Relaxed surfaces of Tl8Al4Si2Se11Te3 (P1)

Miller indices refer to the conventional cell with roughly a = 6.5 Å, b = 6.7 Å, c = 18.9 Å, alpha = 86.4°, beta = 96.9°, gamma = 78.4°. A slab's termination, or an adsorbate's site, needn't be the most stable one. Unless it was free, the lattice is the bulk crystal's, which may come from another functional.

A (1-10) slab (12 Al, 33 Se, 6 Si, 9 Te and 24 Tl atoms), relaxed in r2SCAN+rVV10 with the first 33 atoms held:
84
Lattice="10.2178 0 0 -0.4092 18.8655 0 0 0 27.2556" pbc="T T F"
Te 5.259 9.618 11.273
Se 9.851 3.58 11.448
Se 4.863 13.719 11.669
Te 9.354 7.61 11.91
Se 8.796 14.792 11.867
Se 8.68 18.809 12.37
Se 2.821 0.776 12.573
Tl 9.684 11.167 12.68
Si 4.963 11.648 12.728
Tl 1.521 14.033 13.028
Al 6.812 14.185 13.044
Se 2.733 4.762 13.085
Tl 2.654 8.149 13.18
Se 6.478 5.577 13.344
Al 8.696 16.632 13.409
Tl 3.475 16.589 13.47
Tl 6.054 0.211 13.712
Al 0.81 0.187 13.773
Tl 6.788 8.495 14.049
Te 2.863 11.161 13.973
Al 2.73 2.582 14.134
Tl 7.918 2.867 14.094
Se 6.809 12.002 14.105
Si 4.578 5.133 14.471
Se 6.688 16.007 14.594
Tl -0.074 5.51 14.657
Se 0.414 16.878 14.817
Se 0.725 2.035 15.31
Te 0.076 9.095 15.346
Se 4.668 3.057 15.521
Se 9.898 13.196 15.742
Se 3.613 14.269 15.94
Te 4.171 7.087 15.983
Te 1.103 10.362 7.251
Se -0.084 14.223 7.655
Se 3.834 15.126 7.913
Se 4.046 0.326 8.299
Tl 8.789 8.542 8.407
Se 7.963 1.265 8.538
Tl 4.138 11.642 8.566
Si 0.092 12.161 8.646
Al 1.803 14.696 9.044
Se 7.826 5.245 9.065
Se 1.269 6.085 9.09
Tl 6.95 14.353 9.112
Al 3.741 17.041 9.334
Tl 8.543 17.284 9.529
Al 5.936 0.703 9.699
Te 8.158 11.419 9.687
Tl 1.302 0.617 9.773
Al 7.884 3.055 10.077
Tl 2.695 3.597 10.097
Tl 1.78 8.937 10.151
Se 1.739 12.575 10.265
Si 9.693 5.658 10.373
Se 1.693 16.544 10.567
Tl 5.266 6.005 10.692
Se 5.632 17.384 10.798
Se 5.843 2.561 11.241
Se 3.466 18.308 16.4
Se 7.829 0.24 16.584
Tl 4.294 10.57 16.673
Se 7.811 4.206 16.923
Si -0.185 11.13 16.85
Tl 6.651 13.357 17.001
Tl 7.695 7.808 17.111
Al 1.621 13.721 17.139
Tl 8.264 16.168 17.397
Se 1.232 5.203 17.493
Al 3.545 16.116 17.489
Tl 0.552 18.422 17.65
Al 5.382 18.616 17.839
Al 7.757 2.073 18.12
Tl 2.601 2.503 18.055
Se 1.684 11.528 18.154
Te 8.076 10.725 18.326
Si 9.513 4.595 18.491
Tl 0.997 8.025 18.546
Tl 5.508 5.132 18.704
Se 1.526 15.535 18.658
Se 5.466 16.46 18.861
Se 5.739 1.661 19.276
Se 9.666 2.535 19.488
Te 8.609 6.418 19.914

A (1-10) slab (12 Al, 33 Se, 6 Si, 9 Te and 24 Tl atoms), relaxed in r2SCAN+rVV10 with the first 36 atoms held:
84
Lattice="10.2178 0 0 -0.4092 18.8655 0 0 0 28.7145" pbc="T T F"
Se 5.597 17.4 11.433
Se 5.908 2.558 11.926
Te 5.259 9.618 11.962
Se 9.851 3.58 12.137
Se 4.863 13.719 12.357
Te 9.354 7.61 12.598
Se 8.796 14.792 12.555
Se 8.68 18.809 13.059
Se 2.821 0.776 13.262
Tl 9.684 11.167 13.369
Si 4.963 11.648 13.416
Tl 1.521 14.033 13.717
Al 6.812 14.185 13.732
Se 2.733 4.762 13.773
Tl 2.654 8.149 13.869
Se 6.478 5.577 14.033
Al 8.696 16.632 14.097
Tl 3.475 16.589 14.159
Tl 6.054 0.211 14.401
Al 0.81 0.187 14.461
Tl 6.788 8.495 14.737
Te 2.863 11.161 14.662
Al 2.73 2.582 14.823
Tl 7.918 2.867 14.782
Se 6.809 12.002 14.794
Si 4.578 5.133 15.16
Tl -0.074 5.51 15.346
Se 6.688 16.007 15.283
Se 0.414 16.878 15.506
Se 0.725 2.035 15.999
Te 0.076 9.095 16.035
Se 4.668 3.057 16.21
Se 9.898 13.196 16.43
Se 3.613 14.269 16.628
Te 4.171 7.087 16.671
Se 3.497 18.287 17.132
Tl 9.833 7.025 7.594
Te 0.405 10.223 7.985
Se -0.154 14.225 8.357
Se 3.703 15.323 8.488
Se 3.985 0.481 9.061
Se 8.013 1.246 9.213
Si -0.064 12.211 9.445
Se 7.864 5.262 9.729
Tl 6.438 14.455 9.686
Al 1.784 14.66 9.705
Se 1.35 6.031 9.833
Tl 7.915 8.871 9.764
Al 3.635 17.155 10.011
Tl 8.596 16.935 10.191
Al 5.974 0.708 10.359
Tl 0.998 0.613 10.538
Te 8.009 11.732 10.646
Al 7.924 3.052 10.722
Tl 1.732 9.095 10.719
Tl 2.964 3.302 10.864
Se 1.76 12.521 10.855
Si 9.719 5.649 11.071
Se 1.642 16.527 11.259
Tl 5.228 6.171 11.43
Se 7.875 0.271 17.269
Tl 4.415 10.506 17.284
Si -0.178 11.129 17.519
Se 7.803 4.282 17.699
Tl 6.501 13.62 17.677
Al 1.622 13.714 17.836
Se 1.356 5.012 17.984
Tl 7.717 7.653 17.951
Tl 8.58 16.18 18.018
Al 3.526 16.111 18.203
Tl 0.495 18.784 18.354
Al 5.475 18.525 18.535
Al 7.758 2.131 18.827
Tl 1.609 7.753 18.772
Se 1.71 11.489 18.814
Tl 3.076 2.457 18.862
Te 8.052 10.792 18.999
Si 9.642 4.571 19.097
Se 1.496 15.524 19.343
Se 5.519 16.339 19.497
Se 5.837 1.498 20.05
Se 9.725 2.541 20.154
Te 9.14 6.496 20.615
Tl -0.06 9.619 21.077

A (11-3) slab (12 Al, 33 Se, 6 Si, 9 Te and 24 Tl atoms), relaxed in r2SCAN+rVV10 with the first 28 atoms held:
84
Lattice="8.2141 0 0 -1.4375 23.9021 0 0 0 25.9888" pbc="T T F"
Te 3.134 18.789 11.199
Se 3.114 6.39 11.737
Se 5.711 9.555 11.707
Se 3.096 12.655 11.672
Se 5.686 15.771 11.701
Te 3.044 0.186 11.783
Se 5.691 3.157 11.916
Tl 5.278 21.294 12.502
Si 4.391 17.359 12.825
Tl 0.23 7.896 12.934
Tl 0.339 14.461 12.868
Tl 0.156 17.957 12.938
Tl 0.307 4.65 13.016
Al 4.405 7.992 13
Al 4.387 11.105 12.982
Al 4.368 14.195 12.979
Al 4.422 4.883 13.064
Tl 0.345 11.2 13.077
Tl 0.251 1.112 13.204
Si 4.379 1.731 13.207
Tl 2.006 21.536 13.536
Se 3.087 15.924 14.112
Se 5.6 18.762 14.111
Se 3.091 3.307 14.343
Se 5.702 6.457 14.317
Se 3.075 9.543 14.271
Se 5.688 12.68 14.27
Te 5.569 0.181 14.79
Te 7.021 15.666 7.412
Te 4.77 21.956 7.385
Se 7.236 3.093 7.744
Se 1.6 6.292 7.747
Se 7.17 9.432 7.69
Se 1.413 12.679 7.719
Se 0.041 23.709 8.005
Tl 0.997 17.863 8.275
Tl 5.163 18.777 8.525
Tl 4.816 1.045 8.658
Al 0.307 7.896 8.941
Si 0.163 14.22 8.913
Al 0.242 4.759 8.967
Al 0.154 11.035 8.963
Tl 4.058 11.291 9.027
Si 6.574 22.485 8.986
Al 0.33 1.645 9.093
Tl 4.671 7.979 9.078
Tl 4.307 14.656 9.064
Tl 4.121 4.592 9.156
Tl 2.287 21.655 9.622
Se 7.105 12.721 10.201
Se 1.436 15.623 10.175
Te -0.781 20.425 10.203
Se 7.151 6.346 10.265
Se 1.544 9.53 10.261
Se 1.557 3.255 10.362
Se 7.165 0.158 10.484
Te -0.762 22.028 15.166
Se 1.676 18.893 15.604
Se 7.25 9.562 15.744
Se 1.638 12.706 15.727
Se -0.928 15.813 15.679
Se 1.666 6.387 15.837
Te 7.268 3.284 15.889
Tl 4.385 20.989 16.448
Tl 2.771 0.38 16.515
Tl 4.453 17.491 16.761
Si 0.469 20.511 16.791
Tl 4.008 10.972 16.928
Tl 4.845 14.16 16.949
Tl 4.362 4.504 17.034
Tl 4.776 7.755 16.975
Al 0.346 17.381 16.993
Al 0.414 8.074 17.06
Al 0.269 11.184 17.062
Al 0.403 14.311 17.068
Si 0.433 4.93 17.202
Tl 8.049 1.103 17.957
Se -0.942 19.165 17.995
Se 1.827 21.748 18.053
Se 7.363 6.474 18.348
Se 7.264 12.786 18.328
Se 1.672 15.915 18.274
Se 1.6 9.664 18.357
Te 1.79 3.572 18.776

A (001) slab (8 Al, 22 Se, 4 Si, 6 Te and 16 Tl atoms), relaxed in r2SCAN+rVV10 with the first 30 atoms held:
56
Lattice="6.497 0 0 1.4211 6.458 0 0 0 51.3708" pbc="T T F"
Se 6.254 1.188 15.613
Se 3.053 2.025 17.217
Al 5.414 2.197 17.637
Tl 2.941 5.56 17.652
Se 6.173 4.448 18.068
Se 6.164 1.143 19.665
Al 6.936 3.368 20.058
Tl 2.99 0.249 20.336
Se 2.772 3.574 20.706
Se 6.105 4.392 22.087
Si 1.877 4.529 22.631
Se 1.186 0.182 22.929
Tl 4.856 1.483 23.029
Te 2.352 3.303 24.762
Tl 5.832 4.602 25.459
Tl 1.633 0.124 25.912
Te 5.115 1.402 26.673
Tl 2.805 3.27 28.388
Te 6.248 4.422 28.547
Si 5.634 0.297 28.871
Se 1.403 0.44 29.398
Se 4.726 1.252 30.791
Tl 4.385 4.583 31.275
Al 0.564 1.473 31.428
Se 1.315 3.691 31.88
Se 1.293 0.382 33.433
Al 2.056 2.624 33.901
Tl 5.97 5.731 33.867
Se 4.419 2.789 34.325
Se 1.218 3.627 35.929
Tl 5.958 4.194 7.798
Te 1.685 6.416 8.046
Te 1.608 2.857 9.671
Tl 4.647 1.643 9.982
Si 2.331 5.206 10.119
Se 4.605 5.345 10.642
Se 1.477 6.077 12.12
Tl 6.379 2.981 12.495
Al 3.814 6.325 12.73
Se 3.142 2.089 13.166
Se 4.565 5.232 14.717
Al 3.892 1.021 15.187
Tl 1.288 4.129 15.181
Tl 6.193 0.687 36.351
Al 3.579 3.799 36.351
Se 4.33 6.05 36.803
Se 4.332 2.737 38.373
Al 5.092 4.962 38.788
Tl 1.056 1.816 39.079
Se 7.432 5.167 39.394
Se 4.316 5.944 40.878
Si 6.598 6.063 41.391
Tl 2.98 3.126 41.542
Se 5.852 1.739 41.692
Te 7.186 4.795 43.428
Tl 1.337 0.709 43.66
